Relaxed surfaces of RuLa23O48 (Pm)

Miller indices refer to the conventional cell with roughly a = 8.8 Å, b = 12.4 Å, c = 10.2 Å, beta = 91.1°. A slab's termination, or an adsorbate's site, needn't be the most stable one. Unless it was free, the lattice is the bulk crystal's, which may come from another functional.

A (011) slab (46 La, 96 O and 2 Ru atoms, net moment 4 μB), relaxed in r2SCAN with the first 78 atoms held:
144
Lattice="8.8044 0 0 -0.1423 16.008 0 0 0 32.1428" pbc="T T F"
La 4.637 0.001 11.874
O 2.063 10.613 11.898
O 4.297 13.398 11.938
La 8.453 0.127 12.172
O 8.667 2.841 12.179
O 2.107 5.584 12.259
O 8.562 13.813 12.534
O 2.112 0.529 12.584
La 2.347 3.221 12.636
O 6.441 5.796 12.664
La 6.175 3.333 12.772
O 6.529 7.23 12.862
O 0.075 8.774 12.89
O 6.448 0.902 13.042
O 8.667 3.791 13.322
La 0.104 6.412 13.275
La 4.089 6.547 13.512
O 4.281 9.211 13.485
O 6.51 11.945 13.504
O 4.15 4.203 13.819
La 6.786 9.577 13.813
La 1.801 9.789 14.145
O 2.033 12.428 14.085
O 4.25 15.189 14.179
O 2.033 7.334 14.622
O 4.297 10.139 14.643
La 4.525 12.837 14.578
La 8.309 13.013 14.79
O 8.573 15.692 14.75
O 2.107 2.416 14.889
La 2.412 0.053 15.207
O 6.441 2.774 15.172
O 8.562 10.648 15.161
O 1.991 13.377 15.228
La 6.215 0.26 15.448
O 5.468 5.753 15.687
O 8.348 5.771 15.708
O 6.704 8.409 15.85
O 6.333 13.867 15.819
O 8.699 0.617 15.904
La 0.104 3.262 15.891
La 4.089 3.469 16.066
O 4.176 1.081 16.456
O 6.529 2.705 16.618
Ru 6.665 6.644 16.76
La 1.457 6.658 16.777
O 1.993 9.185 16.762
O 4.25 12.011 16.816
O 2.033 4.416 17.045
La 4.495 9.595 17.198
La 8.31 9.864 17.377
O 8.573 12.48 17.416
O 2.025 15.222 17.452
O 5.145 7.37 17.635
O 8.321 7.541 17.841
O 1.97 10.195 17.848
La 2.27 12.861 17.862
O 6.366 15.687 18.012
O 0.075 2.448 18.141
La 6.072 13.06 18.111
O 6.704 5.424 18.328
O 6.306 10.577 18.298
La 0.224 0.069 18.482
O 8.557 13.442 18.545
La 4 0.253 18.704
O 4.281 2.952 18.68
O 6.513 0.623 19.149
La 6.786 3.207 19.1
O 4.034 13.899 19.103
O 1.993 6.178 19.258
La 1.801 3.494 19.37
O 4.15 8.929 19.512
La 4.495 6.53 19.741
O 2.063 1.134 19.765
O 4.297 3.919 19.805
La 8.31 6.657 20.039
O 8.525 9.371 20.046
O 1.965 12.114 20.126
O 5.473 15.347 7.55
O 8.342 15.452 7.916
La 0.009 12.986 8.184
O 2.075 2.952 8.647
O 6.799 1.475 8.691
Ru 6.7 15.624 8.68
O 6.864 13.55 8.906
La 1.996 0.213 9.094
O 4.428 5.444 9.178
O 1.663 13.885 9.256
La 4.576 2.972 9.403
O 4.056 0.688 9.591
La 8.525 3.21 9.623
O 8.69 5.875 9.572
O 2.219 8.701 9.707
O 2.152 3.617 9.979
La 2.441 6.315 10.005
O 6.482 9.178 10.07
O -0.048 11.79 10.121
O 0.329 1.182 10.246
La 6.2 6.405 10.291
O 6.498 3.978 10.45
O 6.532 15.435 10.53
La 0.245 9.454 10.645
O 8.69 6.856 10.689
La 3.994 9.664 10.898
O 4.301 12.238 11.015
La 6.72 12.688 11.196
O 4.198 7.373 11.294
O 6.514 10.065 11.266
La 1.811 12.944 11.475
O 2.014 15.487 11.553
O 4.369 2.431 11.662
O 8.541 4.301 20.39
O 1.97 7.034 20.468
La 2.195 9.736 20.57
O 6.306 12.6 20.661
O 8.585 15.26 20.674
La 6.058 9.838 20.842
O 6.319 7.342 20.908
O 8.497 10.487 21.009
La 0.022 12.956 21.117
O 6.474 2.397 21.286
O 4.13 15.816 21.308
La 3.783 13.156 21.363
La 6.765 0.123 21.72
O 6.335 13.511 21.839
O 2.031 2.963 21.913
O 4.007 10.859 21.879
La 1.744 0.291 22.001
O 4.221 5.641 21.978
La 4.534 3.32 22.331
O 1.796 13.982 22.296
O 4.3 0.651 22.537
La 8.298 3.452 22.641
O 8.568 6.147 22.563
O 2.248 8.71 22.665
O 8.517 1.123 22.87
O 2.033 3.836 23.114
La 2.29 6.46 23.073
O 5.903 9.076 23.086
La 6.051 6.667 23.258
O 6.271 4.258 23.453
La 3.947 9.572 23.88
O 8.634 6.219 23.968
O 4.027 7.329 24.338

A (011) slab (46 La, 96 O and 2 Ru atoms, net moment 4 μB), relaxed in r2SCAN with the first 78 atoms held:
144
Lattice="8.8044 0 0 -0.1423 16.008 0 0 0 32.1428" pbc="T T F"
La 4.637 0.001 11.874
O 2.063 10.613 11.898
O 4.297 13.398 11.938
La 8.453 0.127 12.172
O 8.667 2.841 12.179
O 2.107 5.584 12.259
O 8.562 13.813 12.534
O 2.112 0.529 12.584
La 2.347 3.221 12.636
O 6.441 5.796 12.664
La 6.175 3.333 12.772
O 6.529 7.23 12.862
O 0.075 8.774 12.89
O 6.448 0.902 13.042
O 8.667 3.791 13.322
La 0.104 6.412 13.275
La 4.089 6.547 13.512
O 4.281 9.211 13.485
O 6.51 11.945 13.504
O 4.15 4.203 13.819
La 6.786 9.577 13.813
La 1.801 9.789 14.145
O 2.033 12.428 14.085
O 4.25 15.189 14.179
O 2.033 7.334 14.622
O 4.297 10.139 14.643
La 4.525 12.837 14.578
La 8.309 13.013 14.79
O 8.573 15.692 14.75
O 2.107 2.416 14.889
La 2.412 0.053 15.207
O 6.441 2.774 15.172
O 8.562 10.648 15.161
O 1.991 13.377 15.228
La 6.215 0.26 15.448
O 5.468 5.753 15.687
O 8.348 5.771 15.708
O 6.704 8.409 15.85
O 6.333 13.867 15.819
O 8.699 0.617 15.904
La 0.104 3.262 15.891
La 4.089 3.469 16.066
O 4.176 1.081 16.456
O 6.529 2.705 16.618
Ru 6.665 6.644 16.76
La 1.457 6.658 16.777
O 1.993 9.185 16.762
O 4.25 12.011 16.816
O 2.033 4.416 17.045
La 4.495 9.595 17.198
La 8.31 9.864 17.377
O 8.573 12.48 17.416
O 2.025 15.222 17.452
O 5.145 7.37 17.635
O 8.321 7.541 17.841
O 1.97 10.195 17.848
La 2.27 12.861 17.862
O 6.366 15.687 18.012
O 0.075 2.448 18.141
La 6.072 13.06 18.111
O 6.704 5.424 18.328
O 6.306 10.577 18.298
La 0.224 0.069 18.482
O 8.557 13.442 18.545
La 4 0.253 18.704
O 4.281 2.952 18.68
O 6.513 0.623 19.149
La 6.786 3.207 19.1
O 4.034 13.899 19.103
O 1.993 6.178 19.258
La 1.801 3.494 19.37
O 4.15 8.929 19.512
La 4.495 6.53 19.741
O 2.063 1.134 19.765
O 4.297 3.919 19.805
La 8.31 6.657 20.039
O 8.525 9.371 20.046
O 1.965 12.114 20.126
O 5.472 15.35 7.549
O 8.341 15.453 7.916
La 0.008 12.987 8.184
O 2.076 2.952 8.646
O 6.797 1.476 8.693
Ru 6.699 15.624 8.681
O 6.863 13.55 8.905
La 1.996 0.213 9.094
O 4.428 5.445 9.179
O 1.662 13.885 9.256
La 4.577 2.971 9.403
O 4.057 0.687 9.591
La 8.525 3.21 9.623
O 8.689 5.876 9.572
O 2.219 8.701 9.708
O 2.151 3.617 9.978
La 2.441 6.315 10.005
O 6.482 9.178 10.072
O -0.048 11.791 10.121
O 0.33 1.183 10.246
La 6.2 6.405 10.291
O 6.498 3.979 10.45
O 6.532 15.435 10.531
La 0.245 9.454 10.645
O 8.691 6.856 10.69
La 3.994 9.664 10.899
O 4.301 12.238 11.014
La 6.72 12.688 11.196
O 4.197 7.373 11.295
O 6.514 10.065 11.267
La 1.811 12.945 11.475
O 2.014 15.487 11.553
O 4.369 2.432 11.662
O 8.539 4.3 20.38
O 1.971 7.038 20.465
La 2.196 9.737 20.574
O 6.307 12.603 20.661
O 8.585 15.262 20.674
La 6.057 9.837 20.844
O 6.317 7.343 20.904
O 8.496 10.487 21.004
La 0.023 12.959 21.118
O 6.474 2.4 21.282
O 4.132 15.817 21.308
La 3.783 13.158 21.364
La 6.768 0.131 21.724
O 6.336 13.51 21.841
O 2.031 2.963 21.905
O 4.008 10.859 21.88
La 1.742 0.295 22.002
O 4.22 5.643 21.974
La 4.532 3.32 22.329
O 1.796 13.982 22.296
O 4.3 0.651 22.536
O 8.564 6.16 22.543
La 8.301 3.472 22.645
O 2.246 8.712 22.667
O 8.519 1.132 22.868
O 2.035 3.833 23.107
La 2.282 6.459 23.071
O 5.906 9.074 23.086
La 6.055 6.662 23.257
O 6.263 4.257 23.45
La 3.949 9.567 23.883
O 8.643 6.132 23.958
O 4.026 7.328 24.336

A (021) slab (46 La, 96 O and 2 Ru atoms, net moment 6 μB), relaxed in r2SCAN with the first 61 atoms held:
144
Lattice="8.8044 0 0 -0.2845 23.8713 0 0 0 27.1626" pbc="T T F"
O 2.033 13.257 11.413
La 4.667 5.281 11.584
O -0.106 9.294 11.587
O 6.529 11.501 11.573
O 4.423 1.498 11.747
La 8.451 5.518 11.726
O 1.965 21.541 11.785
O 6.387 23.293 11.812
La 6.928 1.951 11.936
O 2.133 6.005 12.02
O 4.176 9.914 11.956
O 6.298 21.874 12.097
La 1.943 2.261 12.179
O 6.704 14.632 12.291
O 4.15 18.331 12.255
O 6.475 6.662 12.416
O 4.44 2.756 12.534
La -0.038 22.658 12.471
O 8.525 18.925 12.613
La 3.947 22.862 12.65
O 8.704 3.407 12.855
O 1.993 15.65 12.922
La 2.205 19.434 12.92
La 6.033 19.585 13.01
O 0.075 11.76 13.096
La 4.495 16.142 13.261
O 2.175 0.101 13.439
O 4.281 12.414 13.439
O 8.525 20.198 13.38
O 2.167 8.481 13.511
La 8.31 16.36 13.501
O 4.008 20.751 13.713
La 6.786 12.793 13.752
O 1.97 16.875 13.757
O 6.508 9.104 13.887
La 1.801 13.153 13.912
O 4.392 5.239 13.969
O 6.306 17.378 14.067
O 6.846 1.52 14.244
La 0.224 9.627 14.202
O 4.297 13.698 14.183
O 8.716 5.88 14.381
La 4 9.874 14.351
O 6.513 10.37 14.649
O 8.562 14.286 14.608
La 2.412 6.386 14.677
O 2.135 2.553 14.849
La 6.215 6.656 14.846
O 5.326 22.83 14.965
O 8.205 22.854 14.98
La 4.637 3.084 15.126
O 8.699 7.16 15.13
O 2.063 11.056 15.063
La 8.453 3.397 15.206
O 1.965 19.416 15.312
O 2.112 3.864 15.541
O 4.176 7.775 15.506
O 6.298 19.847 15.461
La 1.599 0.172 15.696
Ru 6.807 0.153 15.685
O 4.25 16.128 15.708
O 0.121 2.905 7.94
O 4.43 3.368 8.167
O 2.085 23.617 8.382
O 6.602 0.342 8.554
La 6.951 3.975 8.61
La 1.874 4.248 8.752
La 0.368 0.808 8.928
O 4.415 4.65 8.927
O 4.28 20.371 8.927
La 4.138 1.056 9.132
O 8.53 20.908 9.147
O 6.673 16.716 9.163
O 6.657 1.538 9.433
O 8.724 5.285 9.373
La 2.289 21.49 9.421
O 1.956 17.582 9.464
La 6.047 21.683 9.657
O 2.195 2.273 9.835
O 5.536 13.858 9.786
La 4.494 18.129 9.884
La 8.287 18.432 9.912
O 8.533 22.203 9.876
O 8.324 14.18 10.014
O 2.177 10.752 10.125
O 6.43 11.02 10.179
O 1.941 18.842 10.257
O 4.063 22.879 10.296
Ru 6.569 15.196 10.395
La 1.426 15.283 10.468
O 4.406 7.418 10.6
O 6.34 19.436 10.625
La 0.114 11.78 10.716
O 8.686 8.045 10.784
La 4.091 11.99 10.824
O 6.654 4.045 10.879
O 4.852 16.044 10.939
La 2.411 8.583 11.069
O 8.53 16.617 11.227
O 0.218 0.876 11.326
O 2.18 4.707 11.289
La 6.212 8.79 11.318
O 6.453 4.462 15.929
La -0.05 20.541 15.905
O -0.188 16.845 16.043
O 6.481 12.803 16.106
La 3.932 20.725 16.073
O 5.131 1.083 16.182
O 8.412 1.381 16.388
La 2.292 17.305 16.353
O 2.062 13.566 16.499
La 6.095 17.554 16.549
O 1.842 21.985 16.505
O -0.08 9.564 16.56
La 4.554 14.074 16.775
O -0.19 18.067 16.894
O 6.477 20.2 16.874
O 2.104 6.308 17.035
O 4.295 10.287 16.978
La 8.328 14.242 16.984
O 4.016 18.62 17.064
La 6.774 10.788 17.235
O 2.056 14.792 17.349
O 6.5 7.028 17.399
La 1.773 11.003 17.434
O 4.371 3.235 17.533
O 6.332 15.341 17.516
O 6.527 23.6 17.616
La 0.196 7.548 17.692
O 4.304 11.529 17.807
O 2.09 1.433 17.859
O 8.707 3.773 17.852
La 3.955 7.747 17.909
O 8.553 12.088 17.959
La 2.39 4.256 18.164
La 6.176 4.57 18.33
O 6.52 8.241 18.263
La 4.706 1.128 18.359
O 1.957 8.847 18.433
La 8.434 1.373 18.633
O 8.723 4.953 18.762
O 4.191 5.642 18.911
O 6.471 2.292 19.232
O 2.184 1.831 19.281

A (10-1) slab (46 La, 96 O and 2 Ru atoms, net moment 4.9 μB), relaxed in r2SCAN with the first 55 atoms held:
144
Lattice="12.3179 0 0 0 13.4 0 0 0 28.6636" pbc="T T F"
O 2.059 1.568 12.143
O 10.259 1.568 12.143
O 6.159 1.585 12.236
O 6.159 8.292 12.257
La 6.159 5.853 12.549
La 2.084 5.868 12.563
La 10.234 5.868 12.563
La 2 12.483 12.635
La 10.318 12.483 12.635
La 6.159 12.559 12.582
O 1.94 8.512 12.698
O 10.378 8.512 12.698
Ru 0 8.863 12.944
O 0 10.701 12.933
La 0 2.343 13.115
La 4.08 2.336 13.194
La 8.238 2.336 13.194
O 0 6.721 13.3
La 4.139 9.086 13.292
La 8.178 9.086 13.292
O 0 0.005 13.496
O 4.102 6.625 13.534
O 8.215 6.625 13.534
O 4.087 13.361 13.494
O 8.231 13.361 13.494
O 2.038 3.838 14.073
O 6.159 3.812 14.078
O 10.28 3.838 14.073
O 6.159 10.492 14.126
O 2.94 10.954 14.538
O 9.378 10.954 14.538
O 1.954 4.952 15.047
O 10.364 4.952 15.047
O 6.159 4.918 15.071
O 0 8.818 15.112
O 6.159 11.623 15.077
O 1.963 11.827 15.161
O 10.354 11.827 15.161
O 0 2.068 15.431
O 4.094 2.085 15.575
O 8.224 2.085 15.575
La 0 6.522 15.674
O 4.11 8.666 15.68
O 8.207 8.666 15.68
La 4.075 13.035 15.889
La 8.243 13.035 15.889
La 0 13.135 15.921
La 4.091 6.318 15.953
La 8.227 6.318 15.953
La 2.047 9.571 16.485
La 10.27 9.571 16.485
La 6.159 2.818 16.558
La 1.991 2.88 16.57
La 10.327 2.88 16.57
La 6.159 9.528 16.605
O 2.089 5.03 7.527
O 10.229 5.03 7.527
O 2.086 3.927 8.261
O 10.232 3.927 8.261
O 6.159 4.019 8.525
O 0 7.625 8.643
O 1.967 10.685 8.574
O 10.351 10.685 8.574
O 6.159 10.855 8.716
O 0 0.934 8.793
La 0 12.025 8.94
O 4.136 7.714 8.979
O 8.181 7.714 8.979
O 4.056 0.867 9.07
O 8.262 0.867 9.07
La 0 5.45 9.194
La 4.122 5.432 9.224
La 8.196 5.432 9.224
La 3.928 11.928 9.282
La 8.39 11.928 9.282
La 1.989 8.583 9.536
La 10.329 8.583 9.536
La 2.013 1.694 9.801
La 6.159 1.704 9.78
La 10.305 1.694 9.801
La 6.159 8.586 9.826
O 6.159 6.097 10.226
O 2.04 6.151 10.257
O 10.278 6.151 10.257
O 6.159 12.674 10.257
O 1.855 12.773 10.348
O 10.463 12.773 10.348
O 0 3.313 10.647
O 4.082 3.325 10.692
O 8.236 3.325 10.692
O 4 9.876 10.82
O 8.318 9.876 10.82
O 0 8.868 11.087
O 0 4.43 11.613
O 4.091 4.442 11.649
O 8.226 4.442 11.649
O 4.048 11.066 11.696
O 8.27 11.066 11.696
O 6.159 0.385 16.875
O 1.907 7.093 16.873
O 10.411 7.093 16.873
O 6.159 7.045 17.021
O 2.014 0.609 17.052
O 10.304 0.609 17.052
O 0 10.974 17.434
O 4.063 10.965 17.447
O 8.255 10.965 17.447
O 4.066 4.229 17.522
O 8.251 4.229 17.522
O 0 3.971 17.754
O 4.085 12.138 18.347
O 8.233 12.138 18.347
O 0 12.171 18.313
O 3.945 5.386 18.449
O 8.373 5.386 18.449
O 6.159 2.496 18.846
O 2.047 9.215 18.756
O 10.27 9.215 18.756
O 6.159 9.377 18.951
O 1.88 2.944 19.154
O 10.437 2.944 19.154
La 6.159 0.075 19.254
La 2.046 7.008 19.287
La 10.272 7.008 19.287
La 2.134 0.061 19.408
La 10.184 0.061 19.408
Ru 0 3.159 19.422
La 6.159 6.873 19.458
O 0 1.397 19.904
La 4.325 3.36 19.895
La 7.993 3.36 19.895
La 3.965 10.108 19.902
La 8.353 10.108 19.902
La 0 10.197 19.864
O 4.121 1.051 20.076
O 8.196 1.051 20.076
O 0 7.72 20.09
O 4.031 7.727 20.17
O 8.287 7.727 20.17
O 6.159 11.243 20.489
O 2.008 11.443 20.471
O 10.309 11.443 20.471
O 6.159 4.632 20.557
O 0 4.331 20.663

A (010) slab (23 La, 48 O and 1 Ru atoms, net moment 3 μB), relaxed in r2SCAN with the first 35 atoms held:
72
Lattice="8.8044 0 0 -0.1423 10.2238 0 0 0 28.1453" pbc="T T F"
O 2.033 9.199 11.801
O 2.135 1.803 11.858
La 4.637 2.4 11.895
O 2.112 3.284 11.942
O 6.448 3.875 11.948
O 6.441 6.709 11.868
La 4.089 7.841 11.904
La 8.453 2.71 11.988
O 2.107 6.263 11.963
La 0.104 7.574 11.952
O 6.529 7.778 12.844
O 4.44 0.782 13.946
La 1.943 0.176 13.995
O 8.704 1.506 14.007
O 4.392 3.65 13.998
O 8.716 4.411 13.976
La 2.412 4.998 13.984
La 6.215 5.316 13.979
O 8.699 5.894 13.995
O 4.176 6.616 13.991
O 0.075 8.785 14.015
O 4.281 9.522 13.971
La 6.786 10.008 14.043
O 6.652 1.059 16.063
O 2.176 1.815 16.063
La 4.667 2.455 16.063
La 8.451 2.731 16.063
O 2.133 3.3 16.063
O 6.475 4.067 16.063
O 2.167 6.19 16.063
O 6.508 6.918 16.063
La 0.224 7.529 16.063
La 4 7.817 16.063
O 6.513 8.396 16.063
O 2.063 9.196 16.063
O 2.149 3.238 7.779
La 8.425 2.711 8.006
O 6.456 3.808 7.987
O 6.824 0.806 8.126
La 4.707 2.276 8.148
O 2.121 1.82 8.213
O 8.722 5.861 9.743
O 8.582 1.665 9.946
O 4.321 3.703 9.9
O 8.703 4.381 9.921
La 6.164 5.278 9.886
La 1.63 0.221 9.966
Ru 6.786 0.162 9.992
O 4.906 1.032 9.962
La 2.383 5.025 9.96
O 4.127 6.455 9.97
O 5.678 8.897 10.108
O 8.342 9.307 10.223
O 6.739 0.78 11.899
O 8.696 1.368 18.024
O 4.438 3.79 18.029
La 1.91 0.181 18.115
La 2.429 4.97 18.124
La 6.222 5.272 18.072
O 8.718 5.945 18.063
O 4.248 6.647 18.097
O -0.041 8.723 18.088
O 4.293 9.425 18.064
La 6.782 10.105 18.073
O 4.456 0.679 18.227
O 8.689 4.467 18.216
La 0.243 7.53 20.01
La 3.958 7.853 20.01
O 2.204 6.29 20.058
O 6.492 6.939 20.098
O 6.517 8.432 20.093
O 1.996 9.085 20.061

A (010) slab (46 La, 96 O and 2 Ru atoms, net moment 6 μB), relaxed in r2SCAN:
144
Lattice="8.8044 0 0 -0.2845 20.4477 0 0 0 27.9579" pbc="T T F"
O 1.897 11.76 7.718
O 6.351 17.203 7.82
O 2.041 16.434 7.937
O 6.397 18.686 7.897
O 1.893 19.26 7.919
O 6.531 11.371 7.962
La 8.26 12.901 8.02
O 6.325 14.146 7.993
La 0.131 17.722 7.972
La 3.835 17.998 8.034
La 4.578 12.643 8.117
O 2.028 12.917 8.631
O 4.475 0.653 9.817
O 8.715 5.988 9.757
O 4.23 9.691 9.828
La 1.932 0.091 9.882
O 8.689 1.271 9.861
O 4.365 3.787 9.91
La 2.44 5.087 9.934
O 0.137 9.052 9.94
La 6.816 10.043 9.868
La 6.099 15.557 9.931
O 8.576 16.122 9.934
O -0.052 18.873 9.917
La 6.66 20.154 9.872
La 6.165 5.307 9.966
O 4.187 6.547 9.953
La 1.805 10.59 9.978
O 8.463 11.844 9.99
O 4.311 13.926 9.995
O 8.575 14.64 9.952
La 2.262 15.193 9.963
O 4.029 16.84 9.965
O 4.128 19.627 9.983
O 8.71 4.548 10.095
O 4.335 11.145 10.081
O 6.518 7.828 10.949
O 6.387 17.987 11.087
La 8.474 2.698 11.692
La 4.611 2.404 11.824
O 6.43 3.889 11.845
O 2.112 6.281 11.841
La 0.132 7.626 11.768
O 2.137 1.815 11.941
O 2.105 3.298 11.861
O 6.47 6.736 11.902
La 4.087 7.898 11.874
O 6.84 0.482 11.997
La 8.281 12.988 12.049
O 1.963 13.538 12.035
O 6.303 14.145 12.044
O 1.968 16.464 11.983
La -0.043 17.769 12.038
O 2.074 9.253 12.105
O 6.689 10.904 12.086
O 1.977 12.06 12.086
La 4.515 12.647 12.135
O 6.304 16.931 12.076
La 3.959 18.074 12.083
O 1.878 19.415 12.083
La 1.573 0.218 13.949
Ru 6.806 0.185 13.943
O 5.307 1.345 13.857
O 8.444 1.611 13.852
O 4.286 3.771 13.863
O 8.664 4.475 13.879
La 2.346 5.052 13.9
La 6.172 5.234 13.882
O 8.666 5.962 13.892
O 4.152 6.596 13.886
O 5.458 9.02 13.934
O 8.337 9.056 13.953
La 1.431 10.442 14.009
Ru 6.663 10.409 14.014
O 5.316 19.244 14.024
O 8.194 19.28 14.004
O 5.165 11.569 14.101
O 8.302 11.835 14.105
O 4.144 13.994 14.095
O 8.522 14.699 14.079
La 2.204 15.276 14.058
La 6.03 15.458 14.076
O 8.524 16.186 14.066
O 4.009 16.82 14.072
La 4.657 2.423 15.823
O 6.831 0.68 15.871
O 2.119 1.836 15.872
La 8.423 2.764 15.908
O 2.105 3.314 15.923
O 6.445 3.921 15.914
O 6.447 6.707 15.882
La 0.1 7.545 15.92
La 4.101 7.85 15.875
O 2.021 9.192 15.874
O 1.931 19.477 15.853
O 2.111 6.241 15.975
O 6.698 10.706 15.961
O 1.995 12.039 16.017
La 4.469 12.628 16.134
O 1.963 13.522 16.096
O 6.288 14.113 16.113
O 1.969 16.505 16.117
O 6.328 16.96 16.055
La 3.944 18.122 16.084
La -0.01 17.85 16.19
La 8.332 12.922 16.266
O 6.529 7.763 16.871
O 6.376 18.052 17.009
O 4.477 0.921 17.876
O 8.568 14.772 17.862
La 1.948 0.366 17.979
O 8.605 1.62 17.968
O 4.454 3.702 17.963
O 8.717 4.416 18.006
La 2.404 4.969 17.994
La 6.241 5.333 18.026
O 8.718 5.898 18.024
O 4.172 6.616 17.992
O 0.09 8.649 18.041
O 4.27 9.403 17.974
O 4.223 14.011 18.048
La 2.298 15.311 18.023
La 6.023 15.531 17.992
O 4.045 16.771 18.005
O -0.005 19.276 18.018
La 6.802 9.931 18.086
La 1.79 10.315 18.076
O 4.332 10.877 18.14
O 8.547 11.495 18.097
O 4.088 19.915 18.13
La 6.674 20.266 18.089
O 8.573 16.212 18.201
O 2.17 2.693 19.326
La 4.72 2.419 19.841
La 8.402 2.678 19.938
La 3.977 7.774 19.924
O 6.673 1.147 19.996
O 6.467 3.922 19.965
O 2.183 6.211 20.021
La 0.273 7.498 19.986
O 2.035 9.036 20.038
O 6.494 6.979 20.138
O 6.539 8.462 20.061
O 2.04 1.536 20.24
